Relaxed crystal structures

SrMn23F48 (P1), relaxed in r2SCAN+U:
{"group": "P1", "cell": {"a": 9.409, "b": 12.644, "c": 9.347, "alpha": 68.83, "beta": 109.87, "gamma": 110.58}, "sites": [["Sr", "1a", 0.4976, 0.2611, 0.7555], ["Mn", "1a", 0.8408, 0.0638, 0.9015], ["Mn", "1a", 0.9514, 0.3942, 0.8222], ["Mn", "1a", 0.7528, 0.2768, 0.5103], ["Mn", "1a", 0.324, 0.6117, 0.9294], ["Mn", "1a", 0.688, 0.3937, 0.0712], ["Mn", "1a", 0.7653, 0.7272, 0.9875], ["Mn", "1a", 0.5703, 0.6103, 0.6809], ["Mn", "1a", 0.1503, 0.944, 0.0966], ["Mn", "1a", 0.5132, 0.7209, 0.2419], ["Mn", "1a", 0.5919, 0.0551, 0.1586], ["Mn", "1a", 0.3893, 0.9346, 0.8465], ["Mn", "1a", 0.992, 0.2725, 0.258], ["Mn", "1a", 0.3426, 0.059, 0.4102], ["Mn", "1a", 0.4346, 0.3912, 0.3158], ["Mn", "1a", 0.2475, 0.2747, 0.0133], ["Mn", "1a", 0.8227, 0.6071, 0.4289], ["Mn", "1a", 0.1837, 0.3944, 0.5615], ["Mn", "1a", 0.2622, 0.725, 0.4864], ["Mn", "1a", 0.0721, 0.6105, 0.1784], ["Mn", "1a", 0.648, 0.9401, 0.5992], ["Mn", "1a", 0.0076, 0.7194, 0.7362], ["Mn", "1a", 0.0742, 0.0493, 0.6495], ["Mn", "1a", 0.8979, 0.9387, 0.3417], ["F", "1a", 0.8999, 0.5536, 0.6808], ["F", "1a", 0.7757, 0.1082, 0.6488], ["F", "1a", 0.6842, 0.4415, 0.4008], ["F", "1a", 0.9986, 0.2212, 0.9443], ["F", "1a", 0.7434, 0.2858, 0.7278], ["F", "1a", 0.9777, 0.3833, 0.6036], ["F", "1a", 0.8896, 0.3712, 0.0298], ["F", "1a", 0.7888, 0.2939, 0.2982], ["F", "1a", 0.727, 0.8921, 0.8509], ["F", "1a", 0.6116, 0.4497, 0.8227], ["F", "1a", 0.5123, 0.7779, 0.5603], ["F", "1a", 0.8223, 0.5579, 0.104], ["F", "1a", 0.5373, 0.6307, 0.888], ["F", "1a", 0.7979, 0.7091, 0.7791], ["F", "1a", 0.721, 0.7069, 0.202], ["F", "1a", 0.6181, 0.6262, 0.4693], ["F", "1a", 0.5653, 0.2216, 0.0374], ["F", "1a", 0.4349, 0.777, 0.9896], ["F", "1a", 0.3166, 0.0891, 0.713], ["F", "1a", 0.648, 0.889, 0.2609], ["F", "1a", 0.3636, 0.9624, 0.0515], ["F", "1a", 0.6181, 0.0553, 0.9271], ["F", "1a", 0.5494, 0.0413, 0.3713], ["F", "1a", 0.4417, 0.9551, 0.6352], ["F", "1a", 0.4015, 0.5568, 0.1803], ["F", "1a", 0.2707, 0.1092, 0.1581], ["F", "1a", 0.1946, 0.4451, 0.9036], ["F", "1a", 0.4929, 0.2208, 0.4614], ["F", "1a", 0.2088, 0.2889, 0.2241], ["F", "1a", 0.473, 0.3742, 0.115], ["F", "1a", 0.3856, 0.3892, 0.515], ["F", "1a", 0.2723, 0.293, 0.7935], ["F", "1a", 0.2294, 0.8901, 0.3484], ["F", "1a", 0.1, 0.4433, 0.3098], ["F", "1a", 0.0142, 0.7785, 0.0666], ["F", "1a", 0.321, 0.5579, 0.6041], ["F", "1a", 0.0365, 0.6263, 0.3872], ["F", "1a", 0.2994, 0.7071, 0.2787], ["F", "1a", 0.221, 0.7086, 0.7011], ["F", "1a", 0.1125, 0.6227, 0.9656], ["F", "1a", 0.065, 0.2213, 0.5101], ["F", "1a", 0.9345, 0.775, 0.4838], ["F", "1a", 0.8427, 0.1091, 0.2261], ["F", "1a", 0.1378, 0.8801, 0.7747], ["F", "1a", 0.8543, 0.9524, 0.5476], ["F", "1a", 0.1214, 0.037, 0.4394], ["F", "1a", 0.0477, 0.0398, 0.867], ["F", "1a", 0.9392, 0.9596, 0.127]]}

Mn24BrF47 (P1), relaxed in r2SCAN+U:
{"group": "P1", "cell": {"a": 9.324, "b": 12.792, "c": 9.387, "alpha": 68.91, "beta": 109.53, "gamma": 111.42}, "sites": [["Mn", "1a", 0.4868, 0.2764, 0.7632], ["Mn", "1a", 0.8465, 0.0479, 0.9012], ["Mn", "1a", 0.9365, 0.3538, 0.8404], ["Mn", "1a", 0.7326, 0.2724, 0.5121], ["Mn", "1a", 0.3128, 0.6075, 0.9225], ["Mn", "1a", 0.6828, 0.3879, 0.0693], ["Mn", "1a", 0.7583, 0.7245, 0.9752], ["Mn", "1a", 0.5694, 0.6099, 0.6725], ["Mn", "1a", 0.1548, 0.9386, 0.0976], ["Mn", "1a", 0.5029, 0.7299, 0.2219], ["Mn", "1a", 0.5975, 0.0573, 0.153], ["Mn", "1a", 0.4124, 0.9465, 0.8443], ["Mn", "1a", 0.9904, 0.2739, 0.2676], ["Mn", "1a", 0.349, 0.0565, 0.4028], ["Mn", "1a", 0.4301, 0.3938, 0.3174], ["Mn", "1a", 0.2535, 0.2722, 0.0184], ["Mn", "1a", 0.8078, 0.6185, 0.4019], ["Mn", "1a", 0.1833, 0.3901, 0.5699], ["Mn", "1a", 0.2582, 0.7228, 0.4832], ["Mn", "1a", 0.0669, 0.6082, 0.1759], ["Mn", "1a", 0.654, 0.9397, 0.5927], ["Mn", "1a", 0.0182, 0.7407, 0.7325], ["Mn", "1a", 0.1017, 0.0613, 0.6517], ["Mn", "1a", 0.9044, 0.9451, 0.3432], ["Br", "1a", 0.8491, 0.5354, 0.7012], ["F", "1a", 0.7721, 0.108, 0.6503], ["F", "1a", 0.6817, 0.4452, 0.3897], ["F", "1a", 1.0002, 0.2023, 0.9556], ["F", "1a", 0.6968, 0.2715, 0.7307], ["F", "1a", 0.9667, 0.3564, 0.6216], ["F", "1a", 0.8864, 0.3602, 0.0392], ["F", "1a", 0.7804, 0.2924, 0.3001], ["F", "1a", 0.7203, 0.8875, 0.8434], ["F", "1a", 0.5634, 0.438, 0.8276], ["F", "1a", 0.5092, 0.7769, 0.5597], ["F", "1a", 0.8162, 0.5563, 0.0884], ["F", "1a", 0.5281, 0.6288, 0.8765], ["F", "1a", 0.7951, 0.7287, 0.7618], ["F", "1a", 0.7121, 0.7125, 0.1832], ["F", "1a", 0.5969, 0.6333, 0.4458], ["F", "1a", 0.5625, 0.2204, 0.0139], ["F", "1a", 0.4317, 0.7789, 0.9753], ["F", "1a", 0.3537, 0.1122, 0.7304], ["F", "1a", 0.6518, 0.8898, 0.2663], ["F", "1a", 0.37, 0.9568, 0.0538], ["F", "1a", 0.6392, 0.0393, 0.9501], ["F", "1a", 0.5579, 0.041, 0.3671], ["F", "1a", 0.4475, 0.9603, 0.6294], ["F", "1a", 0.3942, 0.5564, 0.1723], ["F", "1a", 0.2756, 0.1068, 0.1531], ["F", "1a", 0.1848, 0.4355, 0.9025], ["F", "1a", 0.4835, 0.2228, 0.4326], ["F", "1a", 0.2038, 0.2925, 0.2196], ["F", "1a", 0.4729, 0.3722, 0.1188], ["F", "1a", 0.394, 0.3767, 0.5346], ["F", "1a", 0.268, 0.2813, 0.796], ["F", "1a", 0.232, 0.8882, 0.3472], ["F", "1a", 0.1017, 0.4448, 0.3186], ["F", "1a", 0.0096, 0.7763, 0.0607], ["F", "1a", 0.3148, 0.5561, 0.5963], ["F", "1a", 0.0263, 0.6262, 0.3796], ["F", "1a", 0.2922, 0.7098, 0.2728], ["F", "1a", 0.2151, 0.7078, 0.6954], ["F", "1a", 0.1187, 0.638, 0.9632], ["F", "1a", 0.0729, 0.2235, 0.5124], ["F", "1a", 0.9352, 0.781, 0.4781], ["F", "1a", 0.8488, 0.1106, 0.2333], ["F", "1a", 0.161, 0.8969, 0.7662], ["F", "1a", 0.8722, 0.9613, 0.5529], ["F", "1a", 0.1352, 0.0417, 0.4439], ["F", "1a", 0.0537, 0.0311, 0.8672], ["F", "1a", 0.9461, 0.9548, 0.1328]]}

Mn23GeF48 (P1), relaxed in r2SCAN+U:
{"group": "P1", "cell": {"a": 9.374, "b": 12.634, "c": 9.352, "alpha": 68.61, "beta": 109.83, "gamma": 110.88}, "sites": [["Ge", "1a", 0.4851, 0.2721, 0.7636], ["Mn", "1a", 0.8415, 0.0687, 0.8952], ["Mn", "1a", 0.9417, 0.389, 0.8216], ["Mn", "1a", 0.7445, 0.2737, 0.515], ["Mn", "1a", 0.322, 0.611, 0.9293], ["Mn", "1a", 0.6878, 0.3931, 0.0719], ["Mn", "1a", 0.7634, 0.728, 0.9866], ["Mn", "1a", 0.5696, 0.6113, 0.68], ["Mn", "1a", 0.1498, 0.9461, 0.0944], ["Mn", "1a", 0.5133, 0.723, 0.2391], ["Mn", "1a", 0.5927, 0.0545, 0.1555], ["Mn", "1a", 0.3973, 0.9406, 0.8487], ["Mn", "1a", 0.9909, 0.2738, 0.2608], ["Mn", "1a", 0.3452, 0.0584, 0.4058], ["Mn", "1a", 0.4355, 0.3913, 0.3214], ["Mn", "1a", 0.2511, 0.2781, 0.0167], ["Mn", "1a", 0.8222, 0.6081, 0.4317], ["Mn", "1a", 0.1802, 0.3975, 0.5589], ["Mn", "1a", 0.2606, 0.7256, 0.4859], ["Mn", "1a", 0.0712, 0.613, 0.177], ["Mn", "1a", 0.6521, 0.9406, 0.5972], ["Mn", "1a", 0.0103, 0.7228, 0.7362], ["Mn", "1a", 0.0822, 0.054, 0.6512], ["Mn", "1a", 0.9028, 0.9416, 0.3426], ["F", "1a", 0.899, 0.553, 0.684], ["F", "1a", 0.7832, 0.1072, 0.6422], ["F", "1a", 0.6851, 0.4414, 0.4074], ["F", "1a", 1.0069, 0.2218, 0.9471], ["F", "1a", 0.7439, 0.2635, 0.7449], ["F", "1a", 0.9746, 0.3807, 0.6061], ["F", "1a", 0.8868, 0.3703, 0.031], ["F", "1a", 0.7813, 0.2911, 0.2982], ["F", "1a", 0.7303, 0.893, 0.8481], ["F", "1a", 0.6024, 0.4471, 0.8242], ["F", "1a", 0.5109, 0.7786, 0.5622], ["F", "1a", 0.8206, 0.5583, 0.1024], ["F", "1a", 0.5359, 0.6301, 0.8874], ["F", "1a", 0.7984, 0.709, 0.7787], ["F", "1a", 0.7219, 0.7072, 0.2025], ["F", "1a", 0.6162, 0.6271, 0.4688], ["F", "1a", 0.551, 0.2211, 0.0123], ["F", "1a", 0.4349, 0.7774, 0.9875], ["F", "1a", 0.3307, 0.106, 0.7423], ["F", "1a", 0.6518, 0.8878, 0.2699], ["F", "1a", 0.3641, 0.9561, 0.0588], ["F", "1a", 0.6265, 0.0387, 0.9471], ["F", "1a", 0.5508, 0.0392, 0.3679], ["F", "1a", 0.4472, 0.9632, 0.6358], ["F", "1a", 0.4007, 0.5564, 0.1805], ["F", "1a", 0.2747, 0.1115, 0.1543], ["F", "1a", 0.1911, 0.4447, 0.8973], ["F", "1a", 0.4905, 0.2217, 0.4418], ["F", "1a", 0.2079, 0.2928, 0.2232], ["F", "1a", 0.4752, 0.3763, 0.1158], ["F", "1a", 0.3806, 0.3888, 0.5181], ["F", "1a", 0.297, 0.2949, 0.7968], ["F", "1a", 0.2263, 0.8907, 0.3476], ["F", "1a", 0.0959, 0.4449, 0.3088], ["F", "1a", 0.0138, 0.7803, 0.0633], ["F", "1a", 0.319, 0.558, 0.6056], ["F", "1a", 0.0349, 0.6258, 0.3873], ["F", "1a", 0.2995, 0.7065, 0.2806], ["F", "1a", 0.221, 0.7097, 0.7007], ["F", "1a", 0.1123, 0.6247, 0.9651], ["F", "1a", 0.0681, 0.2247, 0.5126], ["F", "1a", 0.9377, 0.7764, 0.4845], ["F", "1a", 0.8435, 0.1107, 0.2291], ["F", "1a", 0.1473, 0.8871, 0.7692], ["F", "1a", 0.8625, 0.952, 0.5513], ["F", "1a", 0.1295, 0.042, 0.4444], ["F", "1a", 0.0504, 0.0433, 0.8659], ["F", "1a", 0.9416, 0.9637, 0.1265]]}

CdMn23F48 (P1), relaxed in r2SCAN+U:
{"group": "P1", "cell": {"a": 9.37, "b": 12.661, "c": 9.354, "alpha": 68.67, "beta": 109.79, "gamma": 111.21}, "sites": [["Cd", "1a", 0.489, 0.2726, 0.7614], ["Mn", "1a", 0.8445, 0.0586, 0.9031], ["Mn", "1a", 0.936, 0.3918, 0.821], ["Mn", "1a", 0.7408, 0.2759, 0.512], ["Mn", "1a", 0.3213, 0.6101, 0.9294], ["Mn", "1a", 0.6829, 0.3916, 0.0717], ["Mn", "1a", 0.7639, 0.7248, 0.9871], ["Mn", "1a", 0.5703, 0.6104, 0.6797], ["Mn", "1a", 0.1527, 0.9432, 0.0962], ["Mn", "1a", 0.5131, 0.7223, 0.2386], ["Mn", "1a", 0.5955, 0.0554, 0.1554], ["Mn", "1a", 0.4, 0.9399, 0.8466], ["Mn", "1a", 0.9882, 0.2748, 0.2616], ["Mn", "1a", 0.3456, 0.0575, 0.4055], ["Mn", "1a", 0.4314, 0.3905, 0.3179], ["Mn", "1a", 0.2388, 0.2755, 0.0135], ["Mn", "1a", 0.821, 0.6085, 0.4295], ["Mn", "1a", 0.1796, 0.3922, 0.5664], ["Mn", "1a", 0.2627, 0.7242, 0.4866], ["Mn", "1a", 0.071, 0.61, 0.179], ["Mn", "1a", 0.652, 0.942, 0.5971], ["Mn", "1a", 0.0116, 0.7226, 0.7365], ["Mn", "1a", 0.0895, 0.0545, 0.6521], ["Mn", "1a", 0.9023, 0.9412, 0.3451], ["F", "1a", 0.8984, 0.5551, 0.6807], ["F", "1a", 0.7713, 0.1102, 0.6513], ["F", "1a", 0.682, 0.4436, 0.3973], ["F", "1a", 0.9883, 0.2219, 0.938], ["F", "1a", 0.7135, 0.2903, 0.7226], ["F", "1a", 0.9687, 0.3765, 0.61], ["F", "1a", 0.8885, 0.3735, 0.0331], ["F", "1a", 0.7821, 0.2925, 0.2995], ["F", "1a", 0.7294, 0.8895, 0.8485], ["F", "1a", 0.608, 0.448, 0.8214], ["F", "1a", 0.5136, 0.7779, 0.5623], ["F", "1a", 0.8202, 0.5565, 0.1034], ["F", "1a", 0.5349, 0.6275, 0.8876], ["F", "1a", 0.7992, 0.7085, 0.7787], ["F", "1a", 0.7212, 0.7072, 0.2011], ["F", "1a", 0.6142, 0.6256, 0.4672], ["F", "1a", 0.5653, 0.2214, 0.0248], ["F", "1a", 0.4359, 0.7772, 0.9872], ["F", "1a", 0.3384, 0.1033, 0.7241], ["F", "1a", 0.6514, 0.8881, 0.2675], ["F", "1a", 0.3661, 0.9596, 0.0535], ["F", "1a", 0.6288, 0.0439, 0.9413], ["F", "1a", 0.5531, 0.0407, 0.3684], ["F", "1a", 0.4444, 0.9574, 0.6333], ["F", "1a", 0.3982, 0.5556, 0.1805], ["F", "1a", 0.2691, 0.1104, 0.1539], ["F", "1a", 0.1846, 0.4446, 0.8993], ["F", "1a", 0.4876, 0.2219, 0.4413], ["F", "1a", 0.2026, 0.2912, 0.2217], ["F", "1a", 0.4676, 0.3743, 0.1119], ["F", "1a", 0.3855, 0.3804, 0.5252], ["F", "1a", 0.2728, 0.2922, 0.7969], ["F", "1a", 0.2302, 0.8892, 0.3476], ["F", "1a", 0.1009, 0.4441, 0.3156], ["F", "1a", 0.0145, 0.778, 0.0645], ["F", "1a", 0.3194, 0.5562, 0.6033], ["F", "1a", 0.0348, 0.6255, 0.3878], ["F", "1a", 0.2996, 0.7073, 0.279], ["F", "1a", 0.2213, 0.708, 0.7007], ["F", "1a", 0.1122, 0.6249, 0.9656], ["F", "1a", 0.0644, 0.2219, 0.5128], ["F", "1a", 0.936, 0.7767, 0.485], ["F", "1a", 0.8467, 0.1099, 0.2298], ["F", "1a", 0.1483, 0.8864, 0.7706], ["F", "1a", 0.8634, 0.9567, 0.5524], ["F", "1a", 0.1297, 0.0394, 0.4442], ["F", "1a", 0.0523, 0.0405, 0.867], ["F", "1a", 0.9436, 0.9587, 0.131]]}

RaMn23F48 (P1), relaxed in r2SCAN+U:
{"group": "P1", "cell": {"a": 9.451, "b": 12.73, "c": 9.403, "alpha": 68.07, "beta": 109.8, "gamma": 110.86}, "sites": [["Ra", "1a", 0.5093, 0.2653, 0.7486], ["Mn", "1a", 0.8434, 0.0702, 0.8931], ["Mn", "1a", 0.962, 0.3889, 0.8222], ["Mn", "1a", 0.7588, 0.2723, 0.5087], ["Mn", "1a", 0.3233, 0.6148, 0.9295], ["Mn", "1a", 0.6961, 0.3948, 0.0747], ["Mn", "1a", 0.7664, 0.7292, 0.9888], ["Mn", "1a", 0.5688, 0.617, 0.6813], ["Mn", "1a", 0.1486, 0.9476, 0.0941], ["Mn", "1a", 0.5137, 0.718, 0.2448], ["Mn", "1a", 0.5914, 0.0511, 0.1607], ["Mn", "1a", 0.3842, 0.9324, 0.8465], ["Mn", "1a", 0.9955, 0.2712, 0.2538], ["Mn", "1a", 0.3417, 0.0552, 0.4111], ["Mn", "1a", 0.4382, 0.392, 0.3111], ["Mn", "1a", 0.2579, 0.2768, 0.0163], ["Mn", "1a", 0.8229, 0.6047, 0.4333], ["Mn", "1a", 0.1806, 0.3985, 0.551], ["Mn", "1a", 0.2587, 0.724, 0.4847], ["Mn", "1a", 0.0722, 0.614, 0.1772], ["Mn", "1a", 0.6485, 0.9376, 0.6], ["Mn", "1a", 0.0037, 0.7158, 0.7357], ["Mn", "1a", 0.0664, 0.0454, 0.6442], ["Mn", "1a", 0.8969, 0.9367, 0.3382], ["F", "1a", 0.8995, 0.5466, 0.6861], ["F", "1a", 0.7867, 0.1036, 0.6375], ["F", "1a", 0.6836, 0.4344, 0.4238], ["F", "1a", 1.0134, 0.2186, 0.959], ["F", "1a", 0.7728, 0.2557, 0.7458], ["F", "1a", 0.9777, 0.3882, 0.5959], ["F", "1a", 0.8845, 0.3644, 0.0215], ["F", "1a", 0.7977, 0.2967, 0.2986], ["F", "1a", 0.7314, 0.8945, 0.8503], ["F", "1a", 0.6168, 0.4624, 0.8323], ["F", "1a", 0.508, 0.7796, 0.5557], ["F", "1a", 0.823, 0.5593, 0.1071], ["F", "1a", 0.5368, 0.6408, 0.8848], ["F", "1a", 0.7985, 0.711, 0.7804], ["F", "1a", 0.7211, 0.7033, 0.2054], ["F", "1a", 0.6211, 0.627, 0.4744], ["F", "1a", 0.5681, 0.2202, 0.0553], ["F", "1a", 0.4321, 0.7771, 0.9929], ["F", "1a", 0.3066, 0.0816, 0.7024], ["F", "1a", 0.6476, 0.8859, 0.2609], ["F", "1a", 0.3611, 0.9665, 0.0466], ["F", "1a", 0.6186, 0.048, 0.9326], ["F", "1a", 0.5464, 0.0359, 0.3719], ["F", "1a", 0.4448, 0.9551, 0.6379], ["F", "1a", 0.4059, 0.5579, 0.1785], ["F", "1a", 0.2732, 0.1092, 0.1594], ["F", "1a", 0.1995, 0.4467, 0.91], ["F", "1a", 0.4984, 0.2187, 0.455], ["F", "1a", 0.2148, 0.289, 0.2259], ["F", "1a", 0.4807, 0.3788, 0.1148], ["F", "1a", 0.377, 0.4027, 0.4925], ["F", "1a", 0.2635, 0.3013, 0.7881], ["F", "1a", 0.2266, 0.889, 0.3464], ["F", "1a", 0.093, 0.444, 0.2997], ["F", "1a", 0.0143, 0.7808, 0.0688], ["F", "1a", 0.3201, 0.5588, 0.6038], ["F", "1a", 0.0349, 0.6253, 0.3873], ["F", "1a", 0.2996, 0.7053, 0.2799], ["F", "1a", 0.2177, 0.7074, 0.6996], ["F", "1a", 0.1116, 0.6233, 0.9662], ["F", "1a", 0.0699, 0.2221, 0.5063], ["F", "1a", 0.9339, 0.7719, 0.4839], ["F", "1a", 0.8417, 0.1078, 0.2295], ["F", "1a", 0.1329, 0.8754, 0.7751], ["F", "1a", 0.8517, 0.9457, 0.5449], ["F", "1a", 0.1185, 0.0344, 0.4346], ["F", "1a", 0.0493, 0.0421, 0.8625], ["F", "1a", 0.9375, 0.9624, 0.122]]}

BaMn23F48 (P1), relaxed in r2SCAN+U:
{"group": "P1", "cell": {"a": 9.44, "b": 12.697, "c": 9.38, "alpha": 68.39, "beta": 109.83, "gamma": 110.69}, "sites": [["Ba", "1a", 0.505, 0.2622, 0.751], ["Mn", "1a", 0.8426, 0.0688, 0.8961], ["Mn", "1a", 0.9593, 0.3913, 0.8228], ["Mn", "1a", 0.7579, 0.2744, 0.5096], ["Mn", "1a", 0.3243, 0.6139, 0.9299], ["Mn", "1a", 0.6938, 0.3948, 0.0734], ["Mn", "1a", 0.7665, 0.7289, 0.9886], ["Mn", "1a", 0.5697, 0.6146, 0.6815], ["Mn", "1a", 0.1493, 0.9466, 0.0952], ["Mn", "1a", 0.514, 0.7193, 0.2443], ["Mn", "1a", 0.5918, 0.0528, 0.1605], ["Mn", "1a", 0.3855, 0.9326, 0.8469], ["Mn", "1a", 0.9949, 0.2718, 0.2557], ["Mn", "1a", 0.3421, 0.0569, 0.4115], ["Mn", "1a", 0.4376, 0.3921, 0.3132], ["Mn", "1a", 0.2552, 0.2763, 0.0159], ["Mn", "1a", 0.8235, 0.606, 0.4318], ["Mn", "1a", 0.1826, 0.3976, 0.5551], ["Mn", "1a", 0.2604, 0.7248, 0.4857], ["Mn", "1a", 0.0727, 0.6129, 0.1781], ["Mn", "1a", 0.6484, 0.9386, 0.6001], ["Mn", "1a", 0.0053, 0.7171, 0.7363], ["Mn", "1a", 0.0683, 0.0466, 0.646], ["Mn", "1a", 0.8972, 0.9375, 0.3393], ["F", "1a", 0.9005, 0.5495, 0.6845], ["F", "1a", 0.7834, 0.1054, 0.642], ["F", "1a", 0.6847, 0.4373, 0.4163], ["F", "1a", 1.0093, 0.2196, 0.9544], ["F", "1a", 0.7645, 0.2656, 0.7413], ["F", "1a", 0.9788, 0.3872, 0.5988], ["F", "1a", 0.8874, 0.3672, 0.0251], ["F", "1a", 0.7954, 0.2964, 0.2987], ["F", "1a", 0.7303, 0.894, 0.8508], ["F", "1a", 0.6161, 0.4578, 0.8285], ["F", "1a", 0.5099, 0.7791, 0.5577], ["F", "1a", 0.8234, 0.5591, 0.1063], ["F", "1a", 0.5376, 0.6372, 0.8866], ["F", "1a", 0.7985, 0.7105, 0.7803], ["F", "1a", 0.7215, 0.705, 0.2044], ["F", "1a", 0.621, 0.6274, 0.4729], ["F", "1a", 0.5677, 0.2211, 0.0498], ["F", "1a", 0.4336, 0.7772, 0.9923], ["F", "1a", 0.3088, 0.0831, 0.7053], ["F", "1a", 0.6478, 0.8874, 0.2609], ["F", "1a", 0.3622, 0.9656, 0.0483], ["F", "1a", 0.6183, 0.0507, 0.9305], ["F", "1a", 0.5477, 0.0383, 0.3722], ["F", "1a", 0.4439, 0.9551, 0.6373], ["F", "1a", 0.4049, 0.5578, 0.1797], ["F", "1a", 0.2728, 0.1094, 0.1597], ["F", "1a", 0.1987, 0.4464, 0.9086], ["F", "1a", 0.4971, 0.2198, 0.4593], ["F", "1a", 0.2136, 0.2891, 0.2261], ["F", "1a", 0.4789, 0.3774, 0.1156], ["F", "1a", 0.3812, 0.3989, 0.5011], ["F", "1a", 0.2671, 0.2989, 0.7903], ["F", "1a", 0.2281, 0.8898, 0.3475], ["F", "1a", 0.0962, 0.4439, 0.3037], ["F", "1a", 0.0146, 0.7802, 0.0687], ["F", "1a", 0.3209, 0.559, 0.6046], ["F", "1a", 0.0361, 0.6261, 0.3876], ["F", "1a", 0.2999, 0.7062, 0.2798], ["F", "1a", 0.2196, 0.7084, 0.7007], ["F", "1a", 0.1126, 0.6233, 0.9664], ["F", "1a", 0.0687, 0.222, 0.5082], ["F", "1a", 0.9346, 0.7733, 0.4841], ["F", "1a", 0.842, 0.1085, 0.2285], ["F", "1a", 0.1341, 0.8769, 0.7758], ["F", "1a", 0.8523, 0.9481, 0.5457], ["F", "1a", 0.1192, 0.0355, 0.4361], ["F", "1a", 0.0489, 0.0415, 0.8643], ["F", "1a", 0.9383, 0.962, 0.1236]]}

CaMn23F48 (P1), relaxed in r2SCAN+U:
{"group": "P1", "cell": {"a": 9.377, "b": 12.653, "c": 9.35, "alpha": 68.73, "beta": 109.82, "gamma": 111.04}, "sites": [["Ca", "1a", 0.4905, 0.2705, 0.7605], ["Mn", "1a", 0.8431, 0.0595, 0.9034], ["Mn", "1a", 0.9388, 0.3925, 0.8209], ["Mn", "1a", 0.7435, 0.2767, 0.5118], ["Mn", "1a", 0.3217, 0.6105, 0.9296], ["Mn", "1a", 0.6835, 0.3922, 0.0717], ["Mn", "1a", 0.7639, 0.7254, 0.9874], ["Mn", "1a", 0.5704, 0.6101, 0.6806], ["Mn", "1a", 0.1521, 0.9433, 0.0966], ["Mn", "1a", 0.513, 0.7224, 0.2395], ["Mn", "1a", 0.5947, 0.056, 0.1563], ["Mn", "1a", 0.3972, 0.939, 0.8468], ["Mn", "1a", 0.9888, 0.2746, 0.2609], ["Mn", "1a", 0.3449, 0.0583, 0.4064], ["Mn", "1a", 0.4314, 0.3908, 0.3176], ["Mn", "1a", 0.2401, 0.2755, 0.0127], ["Mn", "1a", 0.8211, 0.6084, 0.4291], ["Mn", "1a", 0.1808, 0.3927, 0.5656], ["Mn", "1a", 0.2626, 0.7246, 0.4868], ["Mn", "1a", 0.0711, 0.6102, 0.1791], ["Mn", "1a", 0.6509, 0.9418, 0.5979], ["Mn", "1a", 0.0105, 0.722, 0.7366], ["Mn", "1a", 0.0864, 0.0533, 0.6522], ["Mn", "1a", 0.9013, 0.9409, 0.3448], ["F", "1a", 0.8981, 0.5551, 0.6806], ["F", "1a", 0.7716, 0.1101, 0.6514], ["F", "1a", 0.6821, 0.4437, 0.3966], ["F", "1a", 0.9897, 0.222, 0.9386], ["F", "1a", 0.7187, 0.2919, 0.7218], ["F", "1a", 0.9711, 0.3782, 0.6086], ["F", "1a", 0.8885, 0.3734, 0.0324], ["F", "1a", 0.783, 0.2927, 0.2993], ["F", "1a", 0.7283, 0.8901, 0.8494], ["F", "1a", 0.6067, 0.4471, 0.8213], ["F", "1a", 0.5134, 0.778, 0.5624], ["F", "1a", 0.8205, 0.5569, 0.1036], ["F", "1a", 0.5353, 0.6278, 0.8883], ["F", "1a", 0.7987, 0.7087, 0.7791], ["F", "1a", 0.7209, 0.7075, 0.2013], ["F", "1a", 0.6146, 0.6256, 0.4677], ["F", "1a", 0.5654, 0.2218, 0.0258], ["F", "1a", 0.4357, 0.7774, 0.9877], ["F", "1a", 0.3334, 0.1005, 0.7243], ["F", "1a", 0.6506, 0.8889, 0.2659], ["F", "1a", 0.3657, 0.9599, 0.0542], ["F", "1a", 0.6259, 0.0481, 0.9371], ["F", "1a", 0.5524, 0.0414, 0.3693], ["F", "1a", 0.4434, 0.9572, 0.6338], ["F", "1a", 0.3986, 0.5561, 0.1806], ["F", "1a", 0.2695, 0.1104, 0.1546], ["F", "1a", 0.1864, 0.4449, 0.8999], ["F", "1a", 0.4884, 0.2217, 0.4474], ["F", "1a", 0.2034, 0.2906, 0.2219], ["F", "1a", 0.4683, 0.3737, 0.1132], ["F", "1a", 0.3858, 0.3808, 0.5247], ["F", "1a", 0.2749, 0.2929, 0.7965], ["F", "1a", 0.2301, 0.8897, 0.3481], ["F", "1a", 0.101, 0.4441, 0.3145], ["F", "1a", 0.0142, 0.7782, 0.0652], ["F", "1a", 0.32, 0.5567, 0.6033], ["F", "1a", 0.0351, 0.6258, 0.3878], ["F", "1a", 0.2993, 0.7076, 0.279], ["F", "1a", 0.2211, 0.7082, 0.7009], ["F", "1a", 0.1121, 0.6245, 0.9658], ["F", "1a", 0.0644, 0.2218, 0.5125], ["F", "1a", 0.9353, 0.7765, 0.4848], ["F", "1a", 0.8458, 0.11, 0.2289], ["F", "1a", 0.1456, 0.8849, 0.772], ["F", "1a", 0.8613, 0.9561, 0.5517], ["F", "1a", 0.128, 0.039, 0.4438], ["F", "1a", 0.0509, 0.0404, 0.8675], ["F", "1a", 0.9426, 0.959, 0.1306]]}
